Relaxed structures: Fm-3m Ba2MgWO6(100) on Pm-3m BaSnO3(100)

1 cell of Ba2MgWO6(100) on 2 of BaSnO3(100), with [01-1] along [011]; the film is strained by +2.1% and +2.1% in the plane and −1.3% along its normal. The learned potential PET-MAD placed the film on the substrate, for up to three pairs of terminations. DFT then relaxed up to 6 Å on each side of the interface, with the rest of the substrate held and the rest of the film rigid, and the same atoms of each slab alone.

The interface (20 Ba, 5 Mg, 60 O, 10 Sn and 5 W atoms), relaxed in r2SCAN+rVV10:
100
Lattice="4.1233 4.1233 0 -4.1233 4.1233 0 0 0 51.84" pbc="T T F"
O 2.059 2.06 6.661
O 2.059 6.183 6.661
Ba -4.122 4.122 6.785
Ba 0.001 4.122 6.785
O 0 2.06 8.721
O -2.061 4.122 8.721
O 2.062 4.122 8.721
Sn -2.063 6.183 8.7
O 0 6.183 8.721
Sn 2.061 6.183 8.7
O -2.063 2.062 10.771
O 2.061 2.062 10.771
Ba -0.003 4.12 10.8
Ba 4.121 4.12 10.8
Sn -2.062 2.062 12.834
O 0 2.062 12.834
Sn 2.062 2.062 12.834
O -2.062 4.123 12.834
O 2.062 4.123 12.834
O 0 6.185 12.834
Ba 0 0 14.896
O -2.062 2.062 14.896
O 2.062 2.062 14.896
Ba 0 4.123 14.896
Sn -2.062 2.062 16.957
O 0 2.062 16.957
Sn 2.062 2.062 16.957
O -2.062 4.123 16.957
O 2.062 4.123 16.957
O 0 6.185 16.957
Ba 0 0 19.019
O -2.062 2.062 19.019
O 2.062 2.062 19.019
Ba 0 4.123 19.019
Sn -2.061 2.062 21.082
O -0.001 2.063 21.076
Sn 2.062 2.062 21.073
O -2.061 4.122 21.076
O 2.063 4.125 21.076
O 0.002 6.185 21.077
Ba 0 0.001 23.134
O 2.062 2.063 23.119
Ba 0 4.124 23.134
O -2.061 2.062 23.151
Sn -2.061 2.063 25.22
O 0.016 2.063 25.197
Sn 2.062 2.063 25.169
O -2.061 4.14 25.197
O 2.064 4.109 25.197
O -0.015 6.185 25.197
Ba 0.001 0.002 27.236
O -2.061 2.063 27.225
Ba 0 4.125 27.236
O 2.063 2.063 27.294
Mg -2.062 2.063 29.213
O 0.135 2.06 29.259
W 2.062 2.064 29.28
O 2.06 3.991 29.259
O -2.058 4.259 29.26
O -0.133 6.189 29.26
Ba 0.001 0.003 31.234
O 2.063 2.064 31.177
Ba 0 4.126 31.233
O -2.06 2.063 31.304
W -2.061 2.063 33.224
O -0.117 2.106 33.224
Mg 2.062 2.063 33.225
O -2.104 4.006 33.224
O 2.104 4.245 33.224
O 0.12 6.144 33.223
O -2.059 2.065 35.149
Ba 0 0.001 35.217
Ba 0.001 4.124 35.217
O 2.062 2.065 35.287
O 0.12 2.021 37.209
Mg -2.061 2.063 37.211
W 2.063 2.063 37.21
O 2.019 4.006 37.21
O -2.019 4.245 37.21
O -0.118 6.23 37.209
O 2.064 2.065 39.135
Ba 0.001 0.001 39.203
Ba 0 4.124 39.203
O -2.061 2.065 39.273
Mg 2.061 2.064 41.144
W -2.061 2.064 41.198
O -0.121 2.069 41.194
O -2.069 4.002 41.195
O 2.069 4.247 41.193
O 0.124 6.178 41.195
O -2.062 2.062 43.129
O -2.058 6.187 43.17
Ba -4.12 4.124 43.259
Ba 0.005 4.125 43.261
W -2.059 6.186 44.992
Mg -2.052 2.063 45.157
O 0.171 2.064 45.169
O 2.063 3.954 45.172
O -2.06 4.294 45.168
O -0.17 6.187 45.172

The strained slab of Fm-3m Ba2MgWO6(100) alone (10 Ba, 5 Mg, 30 O and 5 W atoms), relaxed in r2SCAN+rVV10:
50
Lattice="4.1233 4.1233 0 -4.1233 4.1233 0 0 0 32" pbc="T T F"
O 1.842 6.185 6.999
Ba -4.03 4.048 7.175
Ba 0.098 4.212 7.173
O -2.011 6.192 7.161
Mg -2.032 2.067 9.003
O 0.125 2.063 9.039
W 2.066 2.067 9.078
O 2.069 4.005 9.084
O -2.046 4.251 9.081
O -0.126 6.194 9.134
O 2.03 2.066 11.009
Ba 0.003 0.006 11.092
O -2.048 2.067 11.141
Ba 0.002 4.127 11.091
W -2.059 2.066 13.061
O -0.116 2.109 13.06
Mg 2.063 2.066 13.062
O -2.103 4.009 13.062
O 2.106 4.247 13.061
O 0.121 6.146 13.06
O -2.058 2.068 14.986
Ba 0.002 0.004 15.054
O 2.063 2.068 15.124
Ba 0.002 4.127 15.054
O 0.121 2.023 17.046
Mg -2.06 2.066 17.047
W 2.064 2.066 17.047
O 2.02 4.009 17.047
O -2.018 4.247 17.047
O -0.116 6.232 17.046
Ba 0.002 0.004 19.04
O 2.065 2.068 18.972
Ba 0.001 4.127 19.04
O -2.06 2.068 19.11
W -2.06 2.066 21.035
O -0.12 2.072 21.031
Mg 2.062 2.067 20.98
O -2.068 4.005 21.032
O 2.071 4.25 21.03
O 0.125 6.181 21.032
O -2.06 2.065 22.966
O 2.066 2.066 23.007
Ba -4.119 4.127 23.096
Ba 0.006 4.128 23.098
W 2.066 2.066 24.829
Mg -2.051 2.066 24.994
O 0.172 2.066 25.006
O 2.064 3.957 25.009
O -2.058 4.297 25.005
O -0.169 6.19 25.009

The interface (20 Ba, 5 Mg, 60 O, 10 Sn and 5 W atoms), relaxed in r2SCAN+rVV10:
100
Lattice="4.1233 4.1233 0 -4.1233 4.1233 0 0 0 51.84" pbc="T T F"
O -0.001 2.059 6.648
O -2.059 4.122 6.648
O 2.064 4.122 6.648
O -0.001 6.182 6.648
Sn 2.06 2.06 6.666
Sn 2.06 6.184 6.666
Ba -0.002 4.12 8.639
Ba -0.002 8.243 8.639
O -2.062 6.184 8.693
O 2.062 6.184 8.693
O 0.001 2.061 10.749
O -2.059 4.122 10.749
O 2.064 4.122 10.749
O 0.001 6.184 10.749
Sn -2.061 6.183 10.755
Sn 2.062 6.183 10.755
Ba 0 0 12.809
O -2.062 2.062 12.809
O 2.062 2.062 12.809
Ba 0 4.123 12.809
Sn -2.062 2.062 14.871
O 0 2.062 14.871
Sn 2.062 2.062 14.871
O -2.062 4.123 14.871
O 2.062 4.123 14.871
O 0 6.185 14.871
Ba 0 0 16.932
O -2.062 2.062 16.932
O 2.062 2.062 16.932
Ba 0 4.123 16.932
Sn -2.062 2.062 18.994
O 0 2.062 18.994
Sn 2.062 2.062 18.994
O -2.062 4.123 18.994
O 2.062 4.123 18.994
O 0 6.185 18.994
O 2.062 2.062 21.038
Ba 0 0 21.05
O -2.062 2.062 21.067
Ba 0 4.124 21.05
Sn -2.062 2.062 23.136
O 0.016 2.065 23.114
Sn 2.062 2.062 23.088
O -2.064 4.14 23.114
O 2.064 4.108 23.114
O -0.016 6.183 23.114
O -2.062 2.062 25.141
Ba 0 0.001 25.152
O 2.062 2.063 25.211
Ba 0 4.124 25.152
Mg -2.062 2.063 27.128
O 0.134 2.063 27.177
W 2.062 2.063 27.198
O 2.061 3.991 27.177
O -2.061 4.259 27.177
O -0.134 6.187 27.177
Ba 0 0.002 29.149
O 2.062 2.063 29.095
Ba 0 4.125 29.149
O -2.062 2.063 29.216
W -2.062 2.063 31.135
O -0.119 2.066 31.139
O -2.065 4.005 31.139
O 2.065 4.245 31.139
O 0.12 6.184 31.139
Mg 2.061 2.063 31.15
Ba -0.001 0.001 33.127
O -2.06 2.065 33.059
Ba 0 4.124 33.127
O 2.061 2.065 33.197
O 0.119 2.02 35.119
Mg -2.062 2.063 35.121
W 2.062 2.063 35.12
O 2.018 4.006 35.121
O -2.02 4.245 35.12
O -0.118 6.229 35.12
O 2.063 2.065 37.045
Ba 0 0 37.113
Ba -0.001 4.124 37.113
O -2.062 2.065 37.183
W -2.062 2.063 39.106
O -0.118 2.106 39.105
Mg 2.061 2.063 39.107
O -2.105 4.006 39.106
O 2.104 4.245 39.106
O 0.119 6.143 39.105
O -2.063 2.063 41.024
Ba 0 0.003 41.085
Ba 0 4.125 41.085
O 2.063 2.064 41.158
O 0.125 2.053 43.088
W 2.062 2.064 43.09
O 2.052 4 43.091
O -2.054 4.248 43.086
O -0.123 6.193 43.09
Mg -2.064 2.063 43.172
O 2.059 2.06 45.006
Ba -4.119 4.125 44.993
Ba -0.002 4.121 44.993
O -2.061 2.07 45.184

The strained slab of Fm-3m Ba2MgWO6(100) alone (10 Ba, 5 Mg, 30 O and 5 W atoms), relaxed in r2SCAN+rVV10:
50
Lattice="4.1233 4.1233 0 -4.1233 4.1233 0 0 0 32" pbc="T T F"
Mg -2.058 2.069 7.009
O 0.171 2.065 6.995
O 2.063 3.956 6.994
O -2.062 4.298 6.995
O -0.171 6.189 6.994
W 2.062 2.066 7.176
Ba 0.001 0.004 8.907
Ba 0.002 4.129 8.906
O -2.062 2.065 9.031
O 2.062 2.067 8.992
W -2.061 2.066 10.964
O -0.121 2.069 10.965
Mg 2.062 2.066 11.021
O -2.064 4.006 10.964
O 2.065 4.25 10.966
O 0.122 6.186 10.965
O -2.06 2.068 12.888
Ba -0.001 0.004 12.956
O 2.061 2.068 13.026
Ba 0 4.127 12.956
O 0.118 2.023 14.948
Mg -2.062 2.066 14.949
W 2.062 2.066 14.949
O 2.018 4.009 14.949
O -2.02 4.248 14.949
O -0.119 6.232 14.948
Ba 0 0.004 16.942
O 2.063 2.068 16.874
Ba -0.001 4.127 16.942
O -2.062 2.068 17.011
W -2.062 2.066 18.935
O -0.119 2.109 18.934
Mg 2.061 2.066 18.935
O -2.105 4.009 18.935
O 2.103 4.248 18.935
O 0.118 6.146 18.934
Ba 0 0.006 20.914
O -2.063 2.066 20.852
Ba 0 4.128 20.914
O 2.063 2.067 20.987
O 0.124 2.056 22.916
W 2.062 2.067 22.919
O 2.052 4.003 22.92
O -2.054 4.252 22.915
O -0.124 6.196 22.918
Mg -2.064 2.067 23.001
Ba 0.004 0.005 24.822
O 2.059 2.063 24.835
Ba -0.002 4.124 24.821
O -2.061 2.073 25.012

The interface (20 Ba, 5 Mg, 60 O, 10 Sn and 5 W atoms), relaxed in r2SCAN+rVV10:
100
Lattice="4.1233 4.1233 0 -4.1233 4.1233 0 0 0 51.84" pbc="T T F"
O 2.059 2.06 6.509
O 2.059 6.183 6.509
Ba -4.122 4.122 6.633
Ba 0.001 4.122 6.633
Sn -2.063 6.183 8.548
Sn 2.061 6.183 8.548
O 0 2.06 8.569
O -2.061 4.122 8.569
O 2.062 4.122 8.569
O 0 6.183 8.569
O -2.063 2.062 10.619
O 2.061 2.062 10.619
Ba -0.003 4.12 10.648
Ba 4.121 4.12 10.648
Sn -2.062 2.062 12.682
O 0 2.062 12.682
Sn 2.062 2.062 12.682
O -2.062 4.123 12.682
O 2.062 4.123 12.682
O 0 6.185 12.682
Ba 0 0 14.743
O -2.062 2.062 14.743
O 2.062 2.062 14.743
Ba 0 4.123 14.743
Sn -2.062 2.062 16.805
O 0 2.062 16.805
Sn 2.062 2.062 16.805
O -2.062 4.123 16.805
O 2.062 4.123 16.805
O 0 6.185 16.805
Ba 0 0 18.867
O -2.062 2.062 18.867
O 2.062 2.062 18.867
Ba 0 4.123 18.867
Sn -2.06 2.062 20.922
O 0 2.061 20.936
Sn 2.061 2.062 20.922
O -2.061 4.123 20.904
O 2.062 4.123 20.904
O 0 6.185 20.961
Ba 0 0.005 23.003
O -2.036 2.061 22.984
O 2.037 2.062 22.984
Ba 0 4.12 23.005
O -2.062 4.123 24.818
O 2.065 4.123 24.818
Sn -2.021 6.187 25.021
Sn 2.022 6.187 25.021
O 0.001 2.058 25.326
O 0.001 6.172 25.274
O -1.948 2.046 27.14
O 1.951 2.045 27.14
Mg 0.001 6.116 27.31
W 0.001 2.039 27.382
O 0.001 0.168 27.491
O 0.001 3.925 27.5
O 0.002 2.041 29.262
Ba -2.066 4.094 29.258
Ba 2.067 4.094 29.259
O 0.001 6.161 29.35
Mg 0 2.036 31.303
O 0.004 4.221 31.293
O -1.941 6.156 31.261
W 0.001 6.158 31.276
O 1.944 6.161 31.26
O -0.001 8.097 31.292
O 0.003 6.161 33.198
O 0.001 2.037 33.336
Ba -2.061 4.096 33.266
Ba 2.062 4.096 33.266
O 0.043 0.094 35.259
O -1.942 1.992 35.258
W 0.001 2.035 35.259
O 1.945 2.078 35.258
O -0.042 3.978 35.259
Mg 0.001 6.159 35.259
O 0.003 2.037 37.184
Ba -2.061 4.096 37.252
Ba 2.063 4.096 37.252
O 0.001 6.16 37.322
Mg 0.001 2.035 39.245
O 0.043 4.217 39.245
O -1.942 6.116 39.244
W 0.001 6.158 39.245
O 1.945 6.202 39.244
O -0.042 8.102 39.245
Ba -2.06 4.098 41.224
Ba 2.063 4.098 41.224
O 0 6.159 41.162
O 0.002 2.036 41.297
O 0.009 0.097 43.225
O -1.936 2.025 43.226
W 0.002 2.036 43.229
O 1.939 2.042 43.228
O -0.008 3.972 43.23
Mg -0.001 6.159 43.311
O -0.001 2.032 45.145
Ba -2.063 4.094 45.131
Ba 2.067 4.098 45.132
O 0.002 6.165 45.323
